Relaxed structures from a DFT study of an O vacancy in a stack of amorphous ZrO2 between Pt(111) electrodes

They can include metastable forms and reference structures, such as a clean host or a free molecule. Learned potentials proposed many of the starting structures, and made any amorphous part.

A periodic cell (O89Pt75Zr45), relaxed in r2SCAN:
209
Lattice="10.0476 0 0 0.3865 10.0402 0 0.5247 0.1948 28.5587" pbc="T T T"
Pt 0.112 1.173 -0.002
Pt 6.245 5.195 0.027
Pt 4.363 7.151 0.021
Pt 5.508 2.497 0.054
Pt 8.233 3.18 0.086
Pt 0.83 3.815 0.057
Pt 3.546 4.507 0.086
Pt 8.995 5.797 0.145
Pt 5.167 9.862 0.116
Pt 7.036 7.851 0.238
Pt 1.67 0.647 2.249
Pt 1.289 8.027 2.166
Pt 4.303 1.39 2.32
Pt 7.068 2.028 2.347
Pt 5.135 4.05 2.334
Pt 3.175 6.031 2.325
Pt 9.4 10.022 2.269
Pt 9.759 2.658 2.392
Pt 2.396 3.356 2.378
Pt 7.83 4.693 2.432
Pt 0.517 5.35 2.429
Pt 5.894 6.7 2.421
Pt 8.642 7.358 2.411
Pt 3.986 8.715 2.351
Pt 6.695 9.441 2.384
Pt 2.762 7.56 4.53
Pt 3.148 0.203 4.596
Pt 5.865 0.9 4.573
Pt 8.588 1.527 4.617
Pt 1.24 2.198 4.613
Pt 3.946 2.903 4.61
Pt 6.682 3.54 4.638
Pt 4.74 5.561 4.601
Pt 5.515 8.25 4.607
Pt 8.226 8.924 4.596
Pt 0.86 9.56 4.566
Pt 9.383 4.219 4.707
Pt 2.023 4.881 4.698
Pt 7.49 6.224 4.689
Pt 10.158 6.907 4.665
Pt 5.487 2.405 6.839
Pt 4.304 7.118 6.785
Pt 7.032 7.774 6.849
Pt 5.088 9.802 6.804
Pt 7.429 0.41 6.874
Pt 10.102 1.051 6.907
Pt 2.737 1.709 6.868
Pt 3.542 4.412 6.909
Pt 6.264 5.057 6.867
Pt 1.595 6.439 6.931
Pt 9.683 8.433 6.93
Pt 2.319 9.085 6.876
Pt 8.213 3.053 6.961
Pt 0.849 3.708 6.976
Pt 8.985 5.727 7.053
Pt 4.275 1.244 9.145
Pt 3.162 5.977 9.131
Pt 5.814 6.614 9.071
Pt 3.882 8.672 9.08
Pt 6.553 9.313 9.137
Pt 6.923 1.896 9.248
Pt 5.038 3.887 9.203
Pt 1.558 0.55 9.309
Pt 9.653 2.507 9.303
Pt 2.387 3.172 9.284
Pt 7.679 4.549 9.258
Pt 0.424 5.17 9.296
Pt 8.421 7.252 9.276
Pt 1.079 7.953 9.251
Pt 9.221 9.948 9.321
O 0.866 4.937 11.33
O 0.708 7.752 11.3
O 9.721 2.297 11.404
O 3.511 6.624 11.36
O 8.013 7.173 11.452
Zr 2.922 4.633 11.678
Zr 5.678 6.564 11.7
Zr 2.575 8.395 11.875
O 3.217 0.164 11.959
Zr 1.463 1.495 11.959
Zr 7.716 1.915 12.025
Zr 9.048 5.415 11.956
O 7.373 9.948 12.136
O 4.957 4.731 12.24
Zr 9.149 8.814 12.285
O 7.732 3.953 12.418
O 2.837 2.816 12.623
O 1.068 9.835 12.715
O 5.121 8.16 12.873
O 5.844 2.139 13.016
Zr 4.989 0.288 13.056
O 6.656 6.115 13.433
O 2.448 5.12 13.64
O 9.737 6.123 13.598
O 8.496 1.502 13.77
O 2.306 7.896 13.801
Zr 6.141 4.104 13.922
O 9.08 8.687 14.177
O 1.168 1.763 14.296
O 3.532 0.447 14.582
Zr 2.515 3.302 14.667
Zr 5.729 7.414 14.816
Zr 1.239 6.32 14.862
O 6.284 9.558 14.896
Zr 1.925 9.708 14.98
O 4.532 3.397 15.071
O 7.846 3.916 15.194
O 0.679 4.074 15.317
Zr 9.338 2.42 15.374
O 5.65 5.518 15.668
O 7.435 7.361 15.838
O 9.861 0.35 15.935
Zr 8.227 9.349 15.907
O 1.418 7.994 16.089
O 4.288 8.005 16.131
O 2.617 5.549 16.321
Zr 4.866 10.061 16.46
Zr 7.648 5.474 16.627
O 7.7 1.219 16.817
O 2.661 3.09 16.846
O 9.648 5.84 16.85
O 2.501 0.178 16.982
Zr 4.52 4.271 17.039
O 9.856 2.647 17.398
O 6.478 3.944 17.543
Zr 1.028 4.411 17.5
O 4.826 1.655 17.556
Zr 2.762 7.495 17.607
O 9.041 8.715 17.597
O 6.266 9.12 17.696
Zr 9.706 0.508 18.081
O 4.422 6.042 18.266
O 1.519 6.23 18.493
O 7.62 6.435 18.495
Zr 2.849 1.894 18.621
Zr 6.713 2.036 18.571
Zr 9.753 7.218 18.844
O 1.165 8.722 18.766
Zr 5.739 7.726 19.034
O 4.311 3.442 19.11
O 1.736 3.563 19.209
O 3.803 8.347 19.19
O 1.146 1.032 19.303
O 8.255 0.708 19.465
O 9.692 5.229 19.756
O 7.499 3.306 19.918
O 3.396 0.844 20.334
O 5.918 1.226 20.262
Zr 4.255 5.05 20.296
Zr 7.737 5.142 20.29
O 5.959 6.054 20.309
O 8.706 8.022 20.55
Zr 2.177 9.394 20.524
O 6.093 8.616 20.893
O 2.5 5.523 20.997
Zr 0.99 4.158 21.073
Zr 7.658 9.906 21.106
O 1.099 7.679 21.264
Zr 4.477 1.797 21.73
O 2.295 2.788 21.809
O 0.696 0.307 21.915
O 4.973 3.779 21.853
O 3.407 8.724 22.109
O 8.19 5.634 22.196
O 4.479 6.438 22.184
O 9.776 3.104 22.336
Zr 9.454 7.353 22.459
O 6.039 0.683 22.686
O 10.659 5.529 22.701
Zr 2.426 6.777 22.71
Zr 5.214 8.316 22.773
O 8.206 8.961 23.029
Zr 1.168 1.688 23.147
O 3.398 1.379 23.526
Zr 5.151 5.042 23.556
Zr 9.053 4.364 23.806
O 3.023 4.994 23.814
O 1.035 7.91 23.847
O 6.926 4.05 24.027
O 6.04 6.832 24.096
O 8.989 1.281 24.209
O 3.614 7.574 24.513
Zr 7.161 0.24 24.634
O 9.073 6.275 24.568
O 5.468 9.383 24.597
O 0.922 3.347 24.836
O 1.443 0.554 25.131
Zr 3.812 0.936 25.404
O 5.783 1.757 25.373
O 4.754 4.553 25.544
Zr 1.922 8.422 25.533
Zr 2.6 4.441 25.681
O 8.626 3.588 25.834
Zr 5.357 7.668 25.841
O 7.337 8.496 25.85
Zr 9.818 1.831 25.973
Zr 6.569 3.606 26.035
Zr 8.613 7.015 26.293
O 3.155 2.545 26.43
O 2.111 6.327 26.373
O 8.093 0.845 26.493
O 6.84 5.827 26.528
O 10.143 8.406 26.478
O 3.718 9.192 26.469
Pt 2.161 6.632 28.45
Pt 7.952 0.696 28.528
Pt 3.336 2.083 28.49
Pt 10.319 8.7 28.529
Pt 3.045 9.389 28.467

A periodic cell (O89Pt75Zr45), relaxed in r2SCAN:
209
Lattice="10.0476 0 0 0.3865 10.0402 0 0.5247 0.1948 28.5587" pbc="T T T"
Pt 5.462 2.428 0.03
Pt 0.777 3.754 0.034
Pt 3.504 4.453 0.039
Pt 4.317 7.091 -0.001
Pt 8.182 3.121 0.066
Pt 8.942 5.737 0.109
Pt 5.128 9.797 0.092
Pt 6.996 7.781 0.217
Pt 1.258 7.939 2.134
Pt 1.644 0.561 2.219
Pt 9.364 9.934 2.243
Pt 4.287 1.289 2.303
Pt 7.035 1.936 2.328
Pt 2.369 3.256 2.341
Pt 5.11 3.96 2.291
Pt 3.14 5.932 2.286
Pt 3.957 8.619 2.329
Pt 9.728 2.568 2.37
Pt 7.8 4.605 2.416
Pt 0.479 5.259 2.389
Pt 5.861 6.608 2.398
Pt 8.601 7.27 2.384
Pt 6.658 9.348 2.367
Pt 2.74 7.432 4.493
Pt 0.83 9.446 4.518
Pt 3.127 0.078 4.573
Pt 5.845 0.779 4.572
Pt 8.563 1.411 4.591
Pt 1.217 2.067 4.596
Pt 3.935 2.764 4.557
Pt 6.661 3.418 4.625
Pt 1.993 4.742 4.639
Pt 4.72 5.435 4.554
Pt 10.124 6.795 4.605
Pt 5.489 8.127 4.601
Pt 8.184 8.808 4.576
Pt 9.357 4.098 4.683
Pt 7.46 6.105 4.679
Pt 7.377 0.272 6.85
Pt 5.473 2.257 6.841
Pt 3.544 4.223 6.81
Pt 1.57 6.285 6.837
Pt 4.28 6.946 6.765
Pt 2.315 8.94 6.82
Pt 5.058 9.647 6.804
Pt 10.085 0.909 6.879
Pt 2.73 1.562 6.853
Pt 0.842 3.559 6.944
Pt 6.252 4.91 6.855
Pt 6.994 7.62 6.86
Pt 9.654 8.272 6.854
Pt 8.19 2.901 6.957
Pt 8.964 5.563 7.022
Pt 3.133 5.715 9.021
Pt 4.279 1.071 9.144
Pt 5.763 6.416 9.091
Pt 1.12 7.777 9.106
Pt 3.884 8.467 9.079
Pt 9.226 9.774 9.134
Pt 5.039 3.721 9.182
Pt 0.421 5.015 9.249
Pt 8.387 7.073 9.239
Pt 6.537 9.135 9.155
Pt 1.569 0.399 9.266
Pt 6.918 1.723 9.306
Pt 9.613 2.358 9.291
Pt 2.398 3.015 9.28
Pt 7.671 4.373 9.285
O 0.822 7.65 11.14
O 0.936 4.793 11.293
O 9.649 2.283 11.442
O 8.064 6.919 11.363
O 3.668 6.746 11.646
Zr 3.017 4.764 11.708
Zr 5.753 6.664 11.749
Zr 2.603 8.466 11.672
Zr 1.498 1.634 11.849
Zr 9.066 5.111 11.83
O 3.141 0.238 12.098
O 5.091 4.734 12.169
O 7.958 9.653 12.206
Zr 7.839 1.605 12.305
Zr 9.416 8.314 12.444
O 0.988 9.881 12.51
O 2.916 2.907 12.606
O 7.849 3.759 12.645
O 5.906 1.984 13
O 5.321 8.336 12.988
Zr 4.764 0.353 13.328
O 9.71 6.305 13.322
O 6.646 6.152 13.498
O 2.374 5.204 13.621
O 2.188 7.938 13.616
Zr 6.177 4.136 13.898
O 1.106 1.879 14.094
O 8.339 1.284 14.204
O 9.717 8.672 14.438
Zr 2.472 3.413 14.644
Zr 1.634 9.778 14.641
O 3.38 0.405 14.798
Zr 1.17 6.521 14.835
Zr 5.788 7.512 14.923
O 4.527 3.495 14.972
O 6.311 9.702 15.042
O 7.82 3.967 15.289
O 0.639 4.153 15.289
Zr 9.333 2.555 15.513
O 5.723 5.572 15.748
O 7.55 7.529 15.743
Zr 8.391 9.567 15.783
O 1.71 8.215 16.022
O 10.075 0.56 16.063
O 2.488 5.737 16.225
O 4.628 8.018 16.54
Zr 7.698 5.594 16.637
Zr 4.561 0.155 16.69
O 9.689 6.024 16.718
O 2.696 3.206 16.841
O 7.856 1.328 16.933
Zr 4.69 4.171 17.043
O 5.06 2.002 17.295
O 2.795 0.306 17.533
O 9.885 2.853 17.467
Zr 1.088 4.574 17.474
O 9.071 8.857 17.509
Zr 2.791 7.537 17.605
O 6.645 4.125 17.76
O 6.242 9.504 18.105
Zr 9.722 0.634 18.16
O 4.239 5.837 18.23
O 7.6 6.63 18.444
O 1.452 6.382 18.487
Zr 2.832 1.985 18.744
Zr 6.753 2.073 18.671
Zr 9.707 7.366 18.836
O 1.135 8.874 18.797
Zr 5.695 7.8 19.029
O 1.859 3.792 19.192
O 4.44 3.306 19.258
O 3.75 8.16 19.347
O 8.267 0.734 19.543
O 1.08 1.242 19.453
O 9.632 5.29 19.649
O 7.577 3.267 20.065
Zr 4.146 5.059 20.233
Zr 7.668 5.152 20.181
O 5.877 6.058 20.205
O 5.914 1.245 20.313
O 3.392 0.812 20.382
O 8.679 8.087 20.545
Zr 2.155 9.451 20.554
O 6.069 8.619 20.918
Zr 0.909 4.2 21.019
O 2.421 5.553 21.017
Zr 7.636 9.926 21.136
O 1.049 7.711 21.262
Zr 4.486 1.851 21.727
O 2.254 2.827 21.733
O 4.936 3.825 21.86
O 0.675 0.314 21.965
O 8.133 5.634 22.093
O 4.432 6.448 22.152
O 3.344 8.738 22.165
O 9.751 3.105 22.317
Zr 9.399 7.351 22.433
O 6.037 0.739 22.72
O 10.585 5.53 22.668
Zr 2.373 6.791 22.693
Zr 5.166 8.305 22.751
O 8.159 8.95 23.04
Zr 1.173 1.75 23.118
O 3.377 1.463 23.522
Zr 5.087 5.054 23.53
Zr 8.98 4.357 23.748
O 2.962 4.995 23.795
O 0.974 7.891 23.85
O 6.871 4.057 24.001
O 5.995 6.834 24.08
O 8.923 1.284 24.198
O 8.984 6.27 24.508
O 3.563 7.536 24.532
Zr 7.111 0.235 24.619
O 5.409 9.382 24.578
O 0.887 3.335 24.815
O 1.418 0.548 25.111
Zr 3.766 0.933 25.385
O 5.739 1.75 25.39
O 4.702 4.544 25.527
Zr 1.876 8.422 25.513
Zr 2.556 4.432 25.657
O 8.582 3.582 25.795
Zr 5.301 7.66 25.82
O 7.283 8.483 25.843
Zr 9.772 1.823 25.933
Zr 6.526 3.603 26
Zr 8.56 6.997 26.246
O 3.112 2.533 26.428
O 2.04 6.299 26.358
O 8.062 0.819 26.487
O 6.801 5.805 26.511
O 10.1 8.372 26.467
O 3.679 9.18 26.46
Pt 2.107 6.573 28.422
Pt 3.004 9.336 28.447
Pt 7.912 0.636 28.51
Pt 0.589 1.308 28.534
Pt 3.279 2.031 28.467
Pt 10.273 8.646 28.508
Pt 6.722 5.323 28.555
